Relaxed surfaces of TlB15Cu16S32 (P-4)

Miller indices refer to the conventional cell with roughly a = 10.3 Å, c = 9.3 Å. A slab's termination, or an adsorbate's site, needn't be the most stable one. Unless it was free, the lattice is the bulk crystal's, which may come from another functional.

A (110) slab (30 B, 32 Cu, 64 S and 2 Tl atoms), relaxed in r2SCAN with the first 55 atoms held:
128
Lattice="9.2026 0 0 0 14.2071 0 0 0 27.3133" pbc="T T F"
Cu 9.156 0.003 10.935
S 3.573 5.439 10.92
B 4.621 0.005 10.95
B 0.001 3.552 11.005
Cu 4.767 3.552 11.005
Cu 4.435 10.655 11.005
B 9.201 10.655 11.005
S 3.573 1.665 11.091
B 4.621 7.099 11.06
Cu 9.156 7.101 11.075
S 8.033 5.139 11.198
S 8.047 12.224 11.207
S 3.449 8.651 11.26
S 1.457 0.2 12.605
B 2.424 1.821 12.637
S 1.156 3.35 12.574
S 5.782 6.941 12.621
S 1.17 10.462 12.592
S 5.714 13.954 12.562
Cu 6.781 1.762 12.691
B 6.779 12.287 12.736
Cu 2.271 5.329 12.776
B 6.911 5.353 12.806
B 2.291 8.855 12.807
Cu 6.931 8.885 12.782
Cu 2.421 12.341 12.795
S 5.63 10.741 12.892
S 5.754 3.806 13.01
S 1.137 7.287 12.988
S 3.489 1.995 14.304
S 8.066 5.535 14.373
S 3.42 9.039 14.395
S 7.746 12.256 14.357
Tl 0 0 14.557
Cu 4.601 0 14.557
Cu 0.046 3.622 14.559
B 4.582 3.606 14.562
B 0 7.104 14.557
Cu 4.601 7.104 14.557
Cu 0.046 10.585 14.554
B 4.582 10.601 14.552
S 3.42 5.168 14.719
S 8.066 8.672 14.741
S 7.746 1.951 14.757
S 3.489 12.212 14.81
S 1.137 6.92 16.125
S 5.754 10.401 16.104
S 5.63 3.466 16.222
Cu 2.421 1.866 16.319
Cu 6.931 5.322 16.331
B 2.291 5.352 16.307
Cu 2.271 8.878 16.338
B 6.911 8.854 16.308
B 6.779 1.92 16.378
Cu 6.781 12.445 16.423
S 7.776 4.979 6.555
S 3.539 1.964 7.003
S 8.143 12.733 7.009
S 3.597 9.069 7.068
Tl 9.018 6.958 7.263
S 7.592 9.064 7.492
S 3.293 12.148 7.631
S 7.947 1.518 7.681
S 3.349 5.033 7.723
Cu 4.27 0.008 7.766
Cu 8.892 3.597 7.793
Cu 4.341 7.1 7.832
Cu 8.841 10.846 7.844
B 4.194 3.311 7.972
B 4.174 10.476 8.021
B 8.822 14.065 7.972
Cu 6.71 5.44 8.483
Cu 2.475 1.891 9.017
S 5.759 3.397 9.01
S 1.184 14.116 9.003
Cu 2.573 9.018 9.088
S 5.688 10.612 9.137
Cu 7.094 12.546 9.05
B 6.874 1.796 9.239
B 6.813 9.018 9.225
B 2.253 12.484 9.217
S 1.39 6.987 9.279
S 5.776 0.182 9.414
B 2.383 5.361 9.366
S 1.157 10.858 9.448
S 1.154 3.767 9.456
S 5.817 7.318 9.477
S 8.025 1.97 10.834
S 8.056 9.09 10.783
S 3.442 12.661 10.762
S 5.706 0.26 16.539
S 1.173 3.748 16.499
S 5.757 7.279 16.487
S 1.163 10.867 16.504
B 2.437 12.372 16.465
S 1.474 14.009 16.526
S 8.075 1.981 17.857
S 3.44 5.555 17.865
S 8.076 9.074 17.854
S 3.595 12.535 18.005
B 9.182 3.577 18.079
B 4.574 7.139 18.058
B 9.188 10.687 18.061
B 4.603 0.019 18.159
S 8.101 5.213 18.277
Cu 0.197 7.219 18.279
S 3.504 8.78 18.271
Cu 4.904 10.708 18.348
S 8.097 12.32 18.268
Cu 0.172 0.082 18.419
S 3.508 1.658 18.399
Cu 4.731 3.692 18.38
B 6.537 5.143 19.335
B 1.937 8.703 19.325
B 1.944 1.596 19.433
B 6.572 12.232 19.374
Cu 1.971 5.365 19.534
Cu 6.61 8.896 19.525
Cu 6.647 1.809 19.566
S 5.642 6.829 19.637
S 1.043 10.389 19.641
Cu 2.01 12.474 19.594
S 1.034 3.285 19.674
S 5.706 13.933 19.71
S 5.912 3.776 20.305
S 1.278 7.339 20.277
S 1.293 0.226 20.385
S 5.981 10.856 20.354

A (110) slab (30 B, 32 Cu, 64 S and 2 Tl atoms), relaxed in r2SCAN with the first 57 atoms held:
128
Lattice="9.2026 0 0 0 14.2071 0 0 0 27.3048" pbc="T T F"
B 2.291 5.352 10.945
B 6.911 8.854 10.946
Cu 2.421 1.866 10.957
B 6.779 1.92 11.016
Cu 6.931 5.322 10.97
Cu 2.271 8.878 10.976
S 5.782 7.266 11.131
B 2.424 12.386 11.115
Cu 6.781 12.445 11.061
S 1.457 14.007 11.146
S 5.714 0.253 11.19
S 1.17 3.745 11.159
S 1.156 10.857 11.178
S 8.047 1.983 12.545
S 3.449 5.556 12.492
S 8.033 9.068 12.554
Cu 4.435 3.552 12.747
B 9.201 3.552 12.747
B 4.621 7.109 12.692
Cu 9.156 7.106 12.677
B 0.001 10.655 12.747
Cu 4.767 10.655 12.747
S 3.573 12.542 12.661
S 3.573 8.768 12.832
B 4.621 14.202 12.801
Cu 9.156 14.205 12.817
S 8.047 5.12 12.949
S 8.033 12.243 12.94
S 3.449 1.547 13.001
S 1.17 3.359 14.334
S 5.714 6.85 14.304
S 1.457 7.303 14.347
S 1.156 10.454 14.315
B 2.424 8.924 14.378
Cu 6.781 8.866 14.433
S 5.782 14.045 14.363
B 2.291 1.751 14.549
Cu 6.931 1.781 14.524
Cu 2.421 5.238 14.536
B 6.779 5.183 14.478
Cu 2.271 12.433 14.518
B 6.911 12.457 14.547
S 5.63 3.637 14.634
S 1.137 0.184 14.73
S 5.754 10.91 14.751
S 3.489 9.099 16.045
S 3.42 1.936 16.136
S 7.746 5.152 16.099
S 8.066 12.639 16.115
B 0 0 16.299
Cu 4.601 0 16.299
Cu 0.046 3.482 16.296
B 4.582 3.497 16.294
Tl 0 7.104 16.299
Cu 4.601 7.104 16.299
Cu 0.046 10.725 16.301
B 4.582 10.71 16.304
S 1.676 0.347 6.947
S 5.836 6.902 6.95
S 5.757 13.869 6.947
S 1.261 3.38 7.061
S 1.349 10.527 7.053
S 5.4 10.799 7.544
S 5.58 3.877 7.64
S 0.993 7.427 7.597
B 2.198 1.989 7.679
Cu 2.262 12.505 7.664
Cu 6.386 1.619 7.761
Cu 1.932 5.365 7.76
Cu 6.518 8.833 7.758
B 6.335 12.428 7.845
B 6.476 5.548 7.923
B 1.897 9.093 7.98
S 3.547 1.935 8.987
S 8.034 5.495 8.988
Cu 4.783 7.007 8.975
Cu 0.195 10.45 8.988
S 7.789 12.185 8.953
Tl 0.145 14.138 8.963
Cu 4.769 14.072 9.009
Cu 0.123 3.609 9.067
S 3.437 8.943 9.051
B 4.558 3.594 9.226
B 9.141 7.089 9.176
B 4.519 10.548 9.235
S 7.827 1.915 9.403
S 3.435 5.179 9.396
S 8.04 8.68 9.391
S 3.496 12.195 9.52
S 1.108 6.91 10.754
S 5.754 10.406 10.756
S 5.647 3.461 10.866
S 8.054 1.562 16.47
S 7.737 9.055 16.465
S 3.415 12.265 16.462
S 3.484 5.106 16.556
S 5.74 3.286 17.824
S 1.157 14.015 17.85
S 5.622 10.577 17.943
B 6.867 1.722 18.032
B 2.267 12.412 18.046
B 6.743 9.011 18.08
Cu 7.079 12.353 18.242
S 5.775 0.097 18.256
Cu 2.486 1.661 18.311
S 1.216 3.684 18.307
B 2.435 5.272 18.258
Cu 6.934 5.253 18.293
S 1.491 6.918 18.272
S 5.755 7.304 18.256
S 1.219 10.75 18.256
Cu 2.632 8.849 18.503
B 4.217 0.178 19.326
B 8.834 3.731 19.327
B 8.845 10.84 19.304
Cu 8.863 7.089 19.53
B 4.335 7.285 19.475
Cu 8.877 14.183 19.502
S 7.933 2.047 19.618
Cu 4.427 3.451 19.601
S 7.932 9.173 19.599
Cu 4.19 10.621 19.638
S 3.286 12.728 19.645
S 3.567 5.522 19.808
S 8.106 5.108 20.21
S 8.18 12.212 20.234
S 3.595 1.541 20.3
S 3.758 8.63 20.51

A (101) slab (30 B, 32 Cu, 64 S and 2 Tl atoms), relaxed in r2SCAN with the first 59 atoms held:
128
Lattice="10.0459 0 0 0 13.6238 0 0 0 26.691" pbc="T T F"
S 4.044 0.831 10.775
S 9.079 0.808 10.77
B 0 2.511 10.775
B 5.023 2.512 10.776
Cu 5.018 5.9 10.753
S 8.456 7.665 10.788
Cu 0 9.324 10.776
B 5.024 12.763 10.759
Cu 9.973 5.96 10.902
S 3.628 7.69 10.878
Cu 5.023 9.436 10.899
S 3.784 4.002 10.953
S 8.787 4.03 10.973
S 1.239 12.57 12.068
S 1.259 2.575 12.305
S 6.262 2.558 12.276
Cu 7.481 10.851 12.334
Cu 7.483 0.664 12.407
Cu 2.565 10.743 12.433
Cu 2.559 0.73 12.472
B 2.547 4.059 12.467
B 7.499 4.061 12.465
S 6.507 5.747 12.451
S 1.597 5.755 12.484
B 7.499 7.428 12.487
B 2.554 7.46 12.511
S 6.009 12.57 12.456
S 1.232 8.904 12.671
S 6.261 8.925 12.705
Cu 0 5.508 14.047
S 8.772 7.344 13.986
S 3.769 7.512 14.038
Cu 5.028 2.193 14.149
S 3.539 3.898 14.146
S 8.807 10.327 14.122
Cu 0.073 2.336 14.222
S 8.448 3.93 14.156
Cu 5.023 5.62 14.169
B 9.976 8.845 14.169
B 5.022 9.006 14.2
S 4.037 10.714 14.157
Tl 0 12.432 14.169
B 5.023 12.433 14.17
S 3.771 0.302 14.369
S 8.525 0.706 14.407
S 6.275 12.501 15.675
B 2.547 3.786 15.823
B 7.401 0.497 15.909
S 1.59 2.073 15.91
S 6.418 2.161 15.943
B 7.492 3.808 15.857
S 1.274 5.287 15.87
Cu 2.509 7.191 15.891
Cu 7.537 7.198 15.884
S 0.967 8.871 15.864
S 6.002 8.874 15.887
Cu 2.563 10.514 15.864
Cu 7.487 10.574 15.935
B 2.645 0.394 16.004
Tl 0.682 6.281 6.292
S 3.866 1.521 7.03
S 8.877 1.07 7.096
S 8.896 4.109 7.123
S 8.193 11.209 7.286
S 3.466 11.294 7.336
S 4.027 4.563 7.393
S 8.54 7.881 7.554
Cu 9.714 12.701 7.615
S 3.764 7.589 7.715
Cu 4.611 13.174 7.727
B 9.568 2.599 7.791
Cu 4.753 9.578 7.807
B 4.656 2.882 7.869
Cu 9.73 9.745 7.903
B 4.781 6.1 8.137
Cu 2.621 0.984 8.94
S 6.392 6.195 8.948
Cu 7.582 0.977 8.958
Cu 7.691 4.299 8.993
B 2.622 11.169 8.997
S 0.943 2.648 9.098
S 6.015 2.706 9.139
Cu 2.436 4.412 9.101
S 1.293 6.335 9.095
B 7.488 7.906 9.056
S 1.574 9.476 9.108
B 7.499 11.186 9.051
S 1.322 12.712 9.055
B 2.526 7.725 9.245
S 6.45 9.528 9.195
S 6.271 12.74 9.245
S 8.813 11.269 10.543
S 3.785 11.283 10.59
B 0.075 12.766 10.577
S 6.254 5.311 16.003
S 1.527 12.513 16.099
S 8.789 3.845 17.332
S 3.743 3.881 17.39
S 8.488 0.251 17.522
B 0.086 5.335 17.483
S 9.066 7.056 17.537
B 5.005 8.678 17.541
B 10.028 8.698 17.509
B 5.077 5.349 17.584
S 4.025 7.052 17.585
Cu 5.077 12.16 17.603
S 3.651 0.291 17.673
Cu 0.073 1.988 17.679
S 3.839 10.287 17.712
S 8.878 10.353 17.686
Cu 5.116 2.084 17.845
Cu 0.06 12.248 17.799
B 7.262 10.421 18.528
B 2.286 10.374 18.655
B 7.199 0.043 18.847
Cu 2.197 6.92 18.782
Cu 7.261 6.907 18.782
B 2.24 0.015 18.885
Cu 2.056 3.331 18.863
Cu 7.144 3.375 18.888
S 1.206 8.911 19.026
S 6.273 8.912 18.997
S 0.875 5.196 19.164
S 5.916 5.211 19.244
S 6.587 11.967 19.34
S 1.671 11.939 19.467
S 1.333 1.367 19.603
S 6.439 1.412 19.688
